Relaxed structures: amorphous Zr59Cu22Hf19

A learned potential made each cell by melting and quenching, and DFT then relaxed it at 0 K.

A cell of the glass, with its volume free (22 Cu, 19 Hf and 59 Zr atoms), relaxed in r2SCAN:
100
Lattice="12.712 0 0 0 12.712 0 0 0 12.712" pbc="T T T"
Cu 4.443 10.964 0.066
Zr 1.949 11.806 0.244
Cu 9.564 5.327 0.324
Cu 4.947 0.845 0.628
Zr 2.325 4 0.611
Zr 11.041 7.723 0.737
Zr 6.994 11.572 0.76
Zr 0.086 1.372 1.228
Zr 12.022 4.348 1.188
Zr 7.359 4.413 1.205
Cu 7.849 7.083 1.15
Zr 11.955 10.827 1.223
Hf 4.788 6.15 1.326
Zr 9.752 0.206 1.616
Cu 2.735 1.323 1.735
Zr 1.188 6.877 1.726
Zr 9.016 9.625 1.735
Zr 5.695 9.155 2.12
Zr 2.134 9.628 2.248
Zr 4.761 3.135 2.302
Zr 9.542 3.124 2.718
Zr 4.34 12.163 2.752
Zr 7.124 1.222 3.044
Cu 2.638 5.165 3.06
Zr 9.74 6.102 3.057
Hf 6.752 6.714 3.688
Zr 12.045 8.383 3.749
Hf 7.369 11.098 3.732
Zr 1.141 11.861 3.751
Zr 1.967 2.683 3.866
Zr 12.334 4.781 3.933
Zr 3.796 7.558 3.925
Hf 11.861 1.596 4.044
Hf 10.625 11.267 4.071
Hf 7.092 3.711 4.501
Cu 9.251 0.78 4.561
Hf 9.141 8.606 4.692
Hf 4.827 1.783 4.931
Zr 4.008 10.479 4.943
Hf 4.298 4.744 5.044
Cu 1.577 8.982 4.96
Cu 6.47 9.108 5.223
Zr 1.55 6.207 5.558
Cu 5.828 12.165 5.672
Zr 10.21 3.346 5.785
Hf 8.505 5.769 5.927
Zr 2.527 0.517 6.089
Cu 7.332 1.404 6.104
Zr 11.262 6.585 6.28
Hf 8.315 11.3 6.527
Zr 12.164 12.708 6.525
Zr 0.388 3.138 6.629
Zr 5.732 6.905 6.593
Cu 3.299 8.256 6.68
Hf 11.276 9.659 6.654
Cu 3.095 3.059 6.846
Cu 9.703 0.946 6.934
Zr 1.896 10.66 7.05
Cu 0.771 8.098 7.272
Zr 5.834 3.493 7.449
Cu 8.412 3.269 7.638
Zr 8.575 8.319 7.732
Zr 5.268 10.094 7.727
Zr 3.461 5.862 8.043
Zr 4.754 0.465 8.079
Cu 7.539 5.695 8.485
Zr 10.185 5.047 8.643
Zr 0.491 5.186 8.692
Zr 7.826 0.892 8.844
Zr 1.236 0.955 8.83
Hf 10.283 11.638 8.827
Zr 10.992 2.064 9.079
Zr 0.158 10.526 9.314
Zr 11.678 7.82 9.38
Zr 2.458 8.387 9.422
Zr 3.089 3.513 9.567
Zr 5.814 7.558 9.588
Zr 7.691 10.511 9.573
Cu 5.568 4.884 9.688
Zr 2.949 11.312 9.946
Cu 5.664 2.31 9.954
Cu 5.04 9.915 10.526
Zr 7.998 3.866 10.551
Zr 8.827 6.974 10.821
Hf 5.7 12.55 10.857
Zr 0.401 2.9 11.111
Cu 4.056 6.062 11.139
Zr 11.45 5.533 11.237
Hf 12.155 0.018 11.284
Zr 1.558 6.221 11.371
Zr 10.284 9.75 11.447
Hf 9.049 12.48 11.396
Zr 3.049 1.431 11.61
Cu 6.454 6.117 11.865
Hf 0.693 9.089 11.939
Hf 5.106 3.727 12.062
Hf 6.895 8.851 12.112
Zr 10.25 2.656 12.178
Zr 3.617 8.449 12.438
Zr 7.352 1.732 12.681

A cell of the glass, with its volume free (22 Cu, 19 Hf and 59 Zr atoms), relaxed in r2SCAN:
100
Lattice="12.6982 0 0 0 12.6982 0 0 0 12.6982" pbc="T T T"
Cu 10.651 5.55 0.001
Zr 8.827 7.993 0.086
Zr 7.868 0.367 0.29
Zr 2.873 4.342 0.287
Zr 3.64 1.457 0.379
Zr 5.86 6.102 0.478
Cu 11.524 7.853 0.519
Hf 6.193 3.088 0.65
Zr 5.093 11.666 0.723
Cu 0.428 9.823 0.863
Zr 12.514 3.359 1.025
Hf 1.037 12.37 0.977
Hf 1.811 7.219 1.223
Zr 10.611 10.604 1.217
Zr 9.326 3.084 1.443
Cu 8.735 5.764 1.601
Hf 4.541 8.735 1.796
Cu 1.756 2.098 2.079
Cu 7.136 7.686 2.176
Zr 11.773 5.785 2.346
Cu 11.989 0.994 2.435
Zr 7.427 10.473 2.353
Cu 4.04 5.846 2.527
Zr 9.563 0.297 2.802
Zr 6.496 1.064 2.916
Zr 3.406 12.671 3.038
Zr 4.209 3.135 3.084
Zr 6.882 4.749 3.105
Zr 2.169 10.035 3.067
Zr 12.448 8.505 3.218
Zr 9.564 7.836 3.293
Zr 1.568 4.474 3.695
Hf 11.5 3.149 3.91
Cu 9.544 4.911 3.855
Cu 9.738 10.573 4.009
Zr 12.233 11.476 4.141
Cu 8.85 2.482 4.225
Zr 2.428 7.382 4.169
Zr 5.602 7.764 4.296
Zr 5.073 10.722 4.456
Zr 1.165 1.386 4.618
Hf 4.795 5.263 5.211
Zr 7.562 12.315 5.294
Zr 11.772 6.267 5.362
Hf 7.839 9.255 5.374
Zr 4.759 0.903 5.522
Zr 7.811 6.051 5.581
Cu 10.738 8.945 5.605
Zr 6.84 3.053 5.757
Hf 2.313 11.623 5.843
Zr 10.65 1.101 5.884
Zr 0.639 9.041 6.227
Zr 3.15 3.127 6.269
Zr 9.984 3.988 6.678
Zr 2.245 6.157 6.677
Zr 3.76 9.011 6.671
Zr 0.168 3.217 6.833
Zr 9.709 11.079 7.007
Zr 12.481 11.98 7.386
Zr 9.485 7.26 7.536
Zr 6.274 7.653 7.482
Cu 6.874 10.466 7.546
Cu 5.072 4.723 7.718
Zr 8.17 1.102 7.818
Zr 4.715 11.921 7.831
Zr 2.091 1.15 8.282
Hf 7.628 4.588 8.416
Hf 12.227 6.051 8.371
Zr 5.368 2.081 8.626
Hf 11.58 9.292 8.733
Hf 1.97 10.504 8.834
Zr 2.051 7.664 8.901
Zr 11.087 1.752 9.046
Cu 4.419 6.614 8.974
Zr 2.466 4.412 9.184
Cu 10.145 4.501 9.403
Cu 12.603 3.755 9.531
Hf 8.377 9.423 9.546
Hf 4.764 9.516 9.637
Zr 9.869 11.936 10.087
Hf 6.785 11.988 10.114
Hf 6.999 7.01 10.425
Hf 10.296 7.053 10.433
Zr 8.327 2.025 10.498
Cu 3.555 2.446 10.644
Zr 5.322 4.478 10.65
Zr 3.52 12.389 10.613
Zr 0.223 11.698 10.83
Zr 0.469 8.518 11.198
Cu 5.727 1.375 11.351
Zr 0.968 2.068 11.374
Cu 10.932 3.432 11.442
Cu 10.695 9.658 11.372
Hf 0.393 5.536 11.533
Zr 3.485 7.046 11.52
Zr 8.317 4.738 11.634
Cu 8.513 10.667 12.112
Zr 6.116 9.306 12.202
Hf 2.862 9.944 12.241
Zr 10.916 0.854 12.454

A cell of the glass, with its volume free (22 Cu, 19 Hf and 59 Zr atoms), relaxed in r2SCAN:
100
Lattice="12.6974 0 0 0 12.6974 0 0 0 12.6974" pbc="T T T"
Zr 0.133 8.243 0.052
Zr 5.033 11.765 0.119
Hf 5.611 5.797 0.275
Zr 9.444 8.793 0.542
Cu 12.095 0.968 0.6
Zr 5.12 2.23 0.63
Zr 10.229 5.365 0.8
Zr 9.895 12.176 0.91
Zr 2.582 9.985 0.961
Hf 2.27 0.473 1.17
Zr 2.697 6.625 1.472
Zr 7.48 3.906 1.597
Hf 7.296 0.632 1.93
Cu 0.091 6.115 1.927
Zr 12.565 3.505 1.984
Zr 11.88 10.411 1.982
Hf 9.987 2.244 2.056
Hf 2.788 3.547 2.172
Hf 7.276 10.38 2.196
Zr 7.853 6.831 2.53
Zr 4.701 8.524 2.725
Cu 0.998 8.455 2.844
Zr 11.072 7.626 2.994
Zr 4.558 11.793 3.059
Zr 12.47 0.381 3.214
Zr 4.975 5.305 3.218
Hf 5.263 2.164 3.642
Cu 2.551 1.263 3.698
Cu 9.264 9.435 3.677
Zr 10.413 4.82 3.917
Hf 1.934 11.228 3.935
Zr 9.63 12.195 3.932
Zr 1.384 5.652 4.141
Hf 8.209 2.756 4.306
Cu 0.952 2.979 4.391
Hf 6.868 8.498 4.814
Hf 11.913 9.939 4.841
Zr 6.774 12.231 4.816
Hf 2.511 8.493 4.932
Zr 11.228 2.175 5.273
Hf 7.07 5.444 5.34
Cu 4.47 6.913 5.345
Zr 3.55 3.618 5.471
Cu 1.048 0.595 5.599
Zr 9.595 7.185 5.558
Zr 4.647 10.329 6.027
Zr 3.868 0.515 6.061
Zr 12.695 7.606 6.297
Zr 8.601 10.219 6.48
Zr 11.29 12.014 6.568
Zr 8.872 0.933 6.678
Hf 6.259 2.713 6.655
Cu 1.354 2.806 6.787
Zr 12.205 4.674 6.803
Zr 2.145 5.769 6.925
Zr 9.268 4.142 7.024
Zr 1.436 10.495 6.956
Cu 5.763 8.039 7.143
Zr 4.862 5.606 7.631
Cu 6.413 12.415 7.563
Zr 8.113 7.197 7.889
Zr 1.446 0.708 8.233
Cu 10.691 6.576 8.167
Zr 11.047 9.283 8.235
Zr 3.286 8.475 8.314
Zr 3.908 2.73 8.421
Cu 7.053 4.66 8.393
Hf 11.194 1.926 8.623
Zr 3.705 11.594 8.813
Zr 6.267 9.962 8.958
Cu 11.951 11.821 9.135
Zr 9.029 11.851 9.089
Hf 8.135 2.204 9.199
Hf 0.686 6.985 9.297
Cu 11.315 4.644 9.47
Cu 3.058 5.705 9.544
Zr 1.08 3.569 9.553
Zr 5.848 0.567 10.094
Zr 5.953 6.998 10.175
Zr 8.586 8.864 10.237
Zr 1.179 10.019 10.161
Zr 8.708 4.941 10.501
Zr 5.865 3.694 10.658
Zr 10.845 7.113 10.832
Hf 0.357 0.654 10.909
Cu 4.283 9.958 10.866
Cu 10.315 0.489 11.004
Zr 3.304 1.585 11.063
Hf 10.953 10.402 11.213
Cu 2.655 11.765 11.439
Zr 3.114 7.745 11.455
Zr 11.105 3.041 11.668
Zr 3.246 4.53 11.88
Zr 7.812 11.286 11.855
Zr 8.144 1.882 12.034
Zr 0.409 5.326 12.037
Cu 8.009 6.679 12.333
Cu 1.211 2.668 12.465
Zr 6.071 8.744 12.69
Cu 0.444 11.357 12.65

A cell of the glass, with its volume free (22 Cu, 19 Hf and 59 Zr atoms), relaxed in r2SCAN:
100
Lattice="12.7089 0 0 0 12.7089 0 0 0 12.7089" pbc="T T T"
Zr 2.424 7.588 0.076
Hf 4.889 2.641 0.221
Zr 1.896 4.427 0.216
Cu 8.825 11.94 0.218
Cu 10.491 8.033 0.48
Zr 9.768 5.373 1.03
Cu 8.669 3.042 1.159
Zr 4.571 6.231 1.154
Hf 2.103 11.221 1.246
Zr 11.897 12.283 1.165
Zr 11.648 2.899 1.346
Hf 4.886 9.402 1.28
Hf 1.864 1.662 1.407
Zr 12.67 6.586 1.708
Zr 7.574 7.65 1.779
Hf 9.81 9.947 2.091
Hf 7.119 11.162 2.181
Zr 9.556 0.668 2.368
Zr 4.346 0.155 2.56
Hf 6.903 4.719 2.566
Zr 6.689 1.643 2.726
Zr 3.984 3.611 2.75
Cu 2.476 6.066 2.72
Cu 10.451 7.462 2.883
Zr 2.664 8.75 3.088
Zr 12.622 9.752 3.083
Cu 11.138 5.022 3.413
Zr 0.945 4.041 3.503
Zr 12.54 1.15 3.63
Hf 5.359 7.281 3.879
Hf 9.114 3.116 4.039
Zr 2 11.754 4.164
Zr 8.615 6.157 4.434
Zr 5.104 10.542 4.411
Zr 10.829 11.541 4.609
Zr 7.839 9.184 4.654
Zr 0.659 7.217 4.768
Hf 7.817 12.3 4.772
Zr 2.802 2.057 4.941
Zr 5.881 3.53 5.112
Zr 10.671 8.685 5.149
Cu 11.521 3.048 5.221
Cu 5.186 0.765 5.251
Zr 3.226 5.376 5.399
Zr 3.434 8.507 6.025
Zr 11.113 5.552 6.076
Cu 7.489 1.86 6.193
Zr 10.096 1.034 6.269
Hf 0.608 10.046 6.267
Zr 0.551 0.578 6.532
Zr 6.093 6.165 6.522
Hf 0.868 3.742 6.719
Zr 3.458 11.651 6.844
Hf 6.273 9.197 7.147
Zr 8.612 4.268 7.193
Zr 9.236 10.536 7.246
Hf 8.833 7.457 7.271
Zr 6.429 12.405 7.424
Cu 11.555 8.176 7.481
Zr 1.174 6.882 7.654
Zr 3.171 1.812 7.852
Cu 3.178 4.606 8.049
Zr 5.733 3.499 8.123
Zr 11.26 2.799 8.52
Cu 2.633 9.563 8.46
Zr 4.146 7.28 8.622
Cu 1.254 11.727 8.572
Hf 11.228 12.325 8.767
Zr 8.54 1.606 8.934
Zr 10.943 5.923 8.967
Cu 0.743 1.489 9.261
Zr 6.967 6.189 9.338
Cu 10.182 8.863 9.358
Cu 7.716 8.917 9.489
Zr 0.142 9.498 9.455
Zr 5.215 10.463 9.487
Zr 1.097 4.538 9.814
Cu 3.111 12.472 9.78
Zr 5.486 0.936 9.998
Zr 8.013 11.652 10.014
Cu 2.105 7.627 10.213
Cu 6.415 3.419 10.65
Hf 9.042 4.051 10.708
Hf 2.83 2.344 10.844
Zr 4.119 5.133 10.837
Hf 9.157 7.136 11.179
Zr 2.981 10.147 11.243
Zr 12.358 6.89 11.304
Zr 5.353 7.894 11.347
Zr 10.52 10.7 11.33
Zr 0.544 12.273 11.264
Zr 10.51 1.278 11.391
Cu 11.547 4.333 11.57
Cu 0.306 2.355 11.685
Zr 7.632 1.427 12.142
Cu 3.24 0.221 12.27
Zr 7.652 9.613 12.267
Hf 7.019 5.357 12.391
Zr 5.59 11.886 12.405
Zr 0.123 9.483 12.7

A cell of the glass, with its volume free (22 Cu, 19 Hf and 59 Zr atoms), relaxed in r2SCAN:
100
Lattice="12.7008 0 0 0 12.7008 0 0 0 12.7008" pbc="T T T"
Zr 1.823 8.573 0.183
Cu 7.121 12.011 0.188
Zr 4.704 9.867 0.397
Zr 8.481 4.204 0.633
Hf 6.419 1.833 0.744
Hf 9.936 6.838 0.69
Zr 11.533 9.325 0.795
Zr 2.194 11.631 1.077
Zr 1.984 4.944 1.294
Zr 8.058 9.546 1.274
Zr 0.962 1.88 1.411
Cu 12.12 4.415 1.357
Zr 4.284 6.955 1.394
Cu 12.017 12.286 1.429
Cu 3.761 1.278 1.848
Zr 10.502 2.033 1.776
Zr 5.351 11.98 2.309
Zr 4.706 3.996 2.476
Hf 7.39 6.493 2.503
Cu 10.192 10.966 2.599
Zr 0.138 7.039 2.684
Zr 8.271 0.18 2.847
Zr 2.825 9.13 2.981
Hf 7.707 3.201 3.149
Zr 10.284 4.962 3.15
Zr 5.881 9.206 3.203
Zr 0.025 10.37 3.353
Zr 10.044 8.104 3.503
Hf 12.505 0.865 3.988
Hf 2.643 2.235 3.964
Zr 0.332 3.928 4.022
Cu 4.914 6.971 3.989
Zr 2.696 11.971 4.231
Hf 2.676 5.819 4.29
Zr 5.547 1.523 4.452
Zr 8.294 10.376 4.525
Cu 10.364 12.175 4.745
Zr 5.929 4.847 4.925
Zr 9.735 2.179 4.993
Hf 11.598 6.331 5.452
Zr 5.55 11.242 5.487
Hf 8.764 5.171 5.695
Zr 6.922 7.677 5.839
Zr 0.967 8.522 5.781
Zr 3.941 8.712 5.845
Cu 0.168 11.541 5.827
Cu 7.305 2.819 6.025
Hf 10.807 9.923 6.192
Zr 7.805 0.141 6.531
Cu 3.86 0.631 6.466
Zr 1.167 1.325 6.637
Hf 3.749 3.398 6.566
Zr 11.609 3.462 6.648
Cu 9.417 7.752 6.596
Zr 1.279 5.461 6.979
Zr 4.161 6.224 7.156
Zr 2.514 11.022 7.179
Hf 10.848 0.216 7.362
Zr 7.6 10.081 7.589
Cu 5.762 1.8 7.697
Zr 6.564 4.679 7.946
Zr 11.807 7.841 8.117
Zr 8.786 2.374 8.38
Zr 10.083 5.215 8.367
Cu 1.405 3.165 8.502
Hf 0.105 10.677 8.595
Zr 5.193 11.77 8.648
Zr 5.229 8.596 8.658
Zr 2.156 8.152 8.862
Zr 8.224 7.526 9.009
Zr 3.22 1.187 9.25
Cu 0.591 0.491 9.416
Zr 11.662 2.598 9.404
Zr 3.671 4.258 9.475
Zr 10.068 10.242 9.494
Zr 0.259 5.532 9.834
Cu 5.62 6.201 9.969
Zr 7.84 12.507 9.974
Cu 10.683 0.143 10.051
Hf 6.083 2.278 10.337
Hf 8.155 4.665 10.484
Zr 2.755 10.742 10.508
Cu 10.375 6.762 10.645
Zr 6.878 10.041 10.747
Zr 12.43 8.57 10.791
Cu 4.321 8.287 11.114
Zr 1.09 3.238 11.341
Zr 2.952 6.18 11.396
Hf 12.559 11.554 11.53
Cu 1.843 0.593 11.615
Hf 9.084 1.781 11.605
Cu 9.351 8.84 11.64
Hf 4.742 12.616 11.721
Zr 10.913 4.194 11.817
Cu 11.776 1.319 12.036
Zr 6.91 7.377 12.094
Zr 3.617 2.712 12.266
Hf 5.663 4.714 12.353
Cu 12.644 6.36 12.522
Zr 9.717 11.644 12.571

A cell of the glass, with its volume free (22 Cu, 19 Hf and 59 Zr atoms), relaxed in r2SCAN:
100
Lattice="12.7081 0 0 0 12.7081 0 0 0 12.7081" pbc="T T T"
Zr 12.123 1.703 0.365
Zr 9.649 12.647 0.543
Zr 6.973 1.026 0.801
Zr 11.83 4.87 0.845
Zr 10.346 9.658 0.946
Zr 8.824 3.886 0.997
Zr 4.599 4.354 0.97
Cu 12.405 7.56 1.293
Zr 1.966 9.515 1.39
Hf 2.213 6.214 1.521
Zr 9.311 6.896 1.799
Zr 1.841 0.306 1.867
Zr 7.423 9.598 1.881
Zr 4.745 11.317 1.854
Cu 6.824 5.676 2.428
Zr 4.813 7.903 2.446
Cu 4.537 1.479 2.463
Hf 2.416 3.268 2.785
Cu 12.294 9.494 2.824
Hf 11.683 12.431 2.761
Hf 6.517 3.12 2.993
Cu 9.133 11.495 3.014
Zr 9.198 1.749 3.131
Zr 11.98 2.997 3.139
Zr 6.802 0.031 3.65
Zr 12.09 6.133 3.705
Hf 4.256 5.421 3.915
Cu 3.503 9.884 3.93
Zr 1.9 7.727 3.969
Zr 9.669 8.983 3.994
Zr 9.182 4.74 4.097
Hf 1.172 11.009 4.274
Zr 3.837 12.581 4.441
Zr 7.154 7.137 4.605
Hf 6.196 10.065 4.678
Hf 1.117 1.322 4.815
Cu 11.216 10.979 4.897
Cu 12.227 8.691 5.112
Cu 6.404 4.558 5.317
Hf 4.287 2.588 5.367
Zr 1.748 4.329 5.463
Zr 10.717 1.09 5.733
Hf 8.668 11.527 5.741
Zr 7.631 2.227 5.779
Zr 4.326 7.96 5.815
Zr 11.368 4.143 6.125
Hf 10.163 6.992 6.098
Cu 3.964 10.592 6.265
Cu 8.237 8.874 6.514
Zr 0.698 6.763 6.602
Cu 0.005 12.053 6.563
Zr 1.567 9.603 6.954
Zr 4.403 5.099 7.069
Zr 5.834 12.539 7.103
Zr 8.207 5.277 7.232
Zr 2.586 0.176 7.283
Hf 10.993 9.736 7.354
Cu 6.393 7.36 7.484
Cu 6.025 9.807 7.483
Cu 8.443 0.672 7.751
Cu 2.883 2.734 7.769
Zr 12.58 1.956 7.92
Cu 10.63 12.247 7.916
Zr 6.249 2.858 8.325
Zr 3.205 7.354 8.614
Zr 8.304 10.886 8.624
Zr 9.501 2.855 8.669
Hf 1.225 4.749 8.67
Zr 10.989 5.786 8.824
Hf 3.681 10.557 8.879
Zr 8.883 7.902 9.12
Hf 0.058 8.132 9.156
Zr 0.461 11.328 9.266
Hf 6.079 5.609 9.522
Zr 4.499 0.725 9.813
Cu 6.004 11.141 9.809
Zr 5.991 8.429 10.037
Zr 3.658 3.735 10.152
Zr 10.901 0.501 10.28
Zr 1.433 1.391 10.401
Zr 7.684 0.772 10.46
Hf 10.563 10.118 10.474
Zr 11.841 3.622 10.688
Zr 8.844 5.113 10.813
Zr 2.294 8.937 10.939
Zr 0.909 6.286 11.4
Zr 6.48 3.389 11.455
Zr 3.936 6.461 11.567
Cu 9.461 2.398 11.655
Hf 10.808 7.129 11.725
Hf 7.831 10.691 11.749
Zr 2.675 11.626 11.776
Cu 12.63 8.99 11.949
Cu 8.513 8.258 11.951
Cu 5.501 12.072 11.983
Zr 4.87 9.34 12.485
Zr 3.953 1.633 12.581
Zr 1.701 3.686 12.574
Zr 6.713 6.557 12.611
Zr 12.491 11.505 12.6
